Relaxed crystal structures

CsV2CTe2 (P4/mmm), relaxed in r2SCAN:
{"group": "P4/mmm", "cell": {"a": 4.154, "c": 8.64}, "sites": [["Cs", "1a", 0, 0, 0], ["C", "1b", 0, 0, 0.5], ["V", "2e", 0, 0.5, 0.5], ["Te", "2h", 0.5, 0.5, 0.2825]]}

BaV2As2 (I4/mmm), relaxed in r2SCAN:
{"group": "I4/mmm", "cell": {"a": 3.999, "c": 13.904}, "sites": [["Ba", "2a", 0, 0, 0], ["V", "4d", 0, 0.5, 0.25], ["As", "4e", 0, 0, 0.3608]]}

BaLaV4As4 (P4/mmm), relaxed in r2SCAN:
{"group": "P4/mmm", "cell": {"a": 3.92, "c": 13.564}, "sites": [["La", "1a", 0, 0, 0], ["Ba", "1d", 0.5, 0.5, 0.5], ["V", "4i", 0, 0.5, 0.2376], ["As", "2h", 0.5, 0.5, 0.1213], ["As", "2g", 0, 0, 0.3554]]}

Ba2V5Sb5 (I4/m), relaxed in r2SCAN:
{"group": "I4/m", "cell": {"a": 9.78, "c": 14.685}, "sites": [["Ba", "8h", 0.3832, 0.8069, 0], ["V", "4d", 0, 0.5, 0.25], ["V", "16i", 0.0986, 0.1994, 0.2484], ["Sb", "4e", 0, 0, 0.3631], ["Sb", "16i", 0.3981, 0.8025, 0.3624]]}

Ba2V5SbAs4 (I4/m), relaxed in r2SCAN:
{"group": "I4/m", "cell": {"a": 9.063, "c": 14.28}, "sites": [["Ba", "8h", 0.3659, 0.8147, 0], ["V", "4d", 0, 0.5, 0.25], ["V", "16i", 0.1066, 0.2105, 0.2431], ["Sb", "4e", 0, 0, 0.3608], ["As", "16i", 0.4024, 0.8055, 0.358]]}

CsV2As2 (I4/mmm), relaxed in r2SCAN:
{"group": "I4/mmm", "cell": {"a": 4.076, "c": 15.469}, "sites": [["Cs", "2a", 0, 0, 0], ["V", "4d", 0, 0.5, 0.25], ["As", "4e", 0, 0, 0.3426]]}

K4V7CuAs8 (C2), relaxed in r2SCAN:
{"group": "C2", "cell": {"a": 11.538, "b": 11.535, "c": 7.497, "beta": 112.63}, "sites": [["Cu", "2a", 0, 0, 0], ["V", "2a", 0, 0.248, 0], ["V", "2a", 0, 0.5, 0], ["V", "2a", 0, 0.752, 0], ["V", "4c", 0.2481, 0, 0.0001], ["V", "4c", 0.2512, 0.25, 0.0051], ["As", "4c", 0.1758, 0.1245, 0.2059], ["As", "4c", 0.1787, 0.628, 0.203], ["As", "4c", 0.927, 0.8756, 0.2056], ["As", "4c", 0.923, 0.372, 0.2032], ["K", "2b", 0, 0.1231, 0.5], ["K", "2b", 0, 0.6231, 0.5], ["K", "4c", 0.2497, 0.877, 0.4994]]}

Ba2V3CrAs4 (P42/mcm), relaxed in r2SCAN:
{"group": "P4_2/mcm", "cell": {"a": 5.68, "c": 13.865}, "sites": [["Ba", "4i", 0.2466, 0.2466, 0], ["Cr", "2b", 0, 0, 0.25], ["V", "2d", 0.5, 0.5, 0.25], ["V", "4e", 0, 0.5, 0.25], ["As", "8o", 0.254, 0.254, 0.3608]]}

BaV4TlAs4 (P4/mmm), relaxed in r2SCAN:
{"group": "P4/mmm", "cell": {"a": 3.959, "c": 14.189}, "sites": [["Tl", "1a", 0, 0, 0], ["Ba", "1d", 0.5, 0.5, 0.5], ["V", "4i", 0, 0.5, 0.2523], ["As", "2h", 0.5, 0.5, 0.1467], ["As", "2g", 0, 0, 0.3616]]}

CsBa3V7RuAs8 (C2), relaxed in r2SCAN:
{"group": "C2", "cell": {"a": 11.107, "b": 11.103, "c": 7.745, "beta": 111.14}, "sites": [["Ru", "2a", 0, -0.0035, 0], ["V", "2a", 0, 0.2489, 0], ["V", "2a", 0, 0.5027, 0], ["V", "2a", 0, 0.7498, 0], ["V", "4c", 0.2479, 0.0008, -0.007], ["V", "4c", 0.2517, 0.2496, -0.0057], ["As", "4c", 0.1797, 0.1224, 0.2119], ["As", "4c", 0.1747, 0.6233, 0.2221], ["As", "4c", 0.9319, 0.8731, 0.2187], ["As", "4c", 0.9301, 0.3807, 0.2139], ["Cs", "2b", 0, 0.1262, 0.5], ["Ba", "2b", 0, 0.625, 0.5], ["Ba", "4c", 0.248, 0.8768, 0.4968]]}

Ba2V4As3Te (P4/mmm), relaxed in r2SCAN:
{"group": "P4/mmm", "cell": {"a": 5.711, "c": 14.229}, "sites": [["Ba", "2f", 0, 0.5, 0], ["Ba", "1b", 0, 0, 0.5], ["Ba", "1d", 0.5, 0.5, 0.5], ["V", "8r", 0.2642, 0.2642, 0.2576], ["Te", "2g", 0, 0, 0.1411], ["As", "2h", 0.5, 0.5, 0.1375], ["As", "4i", 0, 0.5, 0.365]]}

Ba2V3MoAs4 (P4/nmm), relaxed in r2SCAN:
{"group": "P4/nmm", "origin": 2, "cell": {"a": 3.955, "c": 28.283}, "sites": [["Mo", "2a", 0.75, 0.25, 0], ["V", "2b", 0.75, 0.25, 0.5], ["V", "4f", 0.75, 0.25, 0.252], ["As", "2c", 0.25, 0.25, 0.0592], ["As", "2c", 0.25, 0.25, 0.1964], ["As", "2c", 0.25, 0.25, 0.5552], ["As", "2c", 0.25, 0.25, 0.6929], ["Ba", "2c", 0.25, 0.25, 0.3761], ["Ba", "2c", 0.25, 0.25, 0.871]]}

V3In (Pm-3n), relaxed in PBEsol:
{"group": "Pm-3n", "cell": {"a": 4.904}, "sites": [["In", "2a", 0, 0, 0], ["V", "6c", 0.25, 0, 0.5]]}

LaVAs2 (P4/nmm), relaxed in r2SCAN:
{"group": "P4/nmm", "origin": 2, "cell": {"a": 3.961, "c": 10.994}, "sites": [["La", "2c", 0.25, 0.25, 0.2199], ["V", "2b", 0.75, 0.25, 0.5], ["As", "2a", 0.75, 0.25, 0], ["As", "2c", 0.25, 0.25, 0.6494]]}

Ba2V5As5 (I4/m), relaxed in r2SCAN:
{"group": "I4/m", "cell": {"a": 8.836, "c": 14.15}, "sites": [["Ba", "8h", 0.3746, 0.8089, 0], ["V", "4d", 0, 0.5, 0.25], ["V", "16i", 0.0997, 0.1999, 0.2496], ["As", "4e", 0, 0, 0.3598], ["As", "16i", 0.3995, 0.8017, 0.3583]]}

Ba2V5As5 (I4/m), relaxed in PBEsol:
{"group": "I4/m", "cell": {"a": 8.518, "c": 13.914}, "sites": [["Ba", "8h", 0.3819, 0.807, 0], ["V", "4d", 0, 0.5, 0.25], ["V", "16i", 0.0998, 0.1994, 0.2504], ["As", "4e", 0, 0, 0.3651], ["As", "16i", 0.4005, 0.7995, 0.363]]}
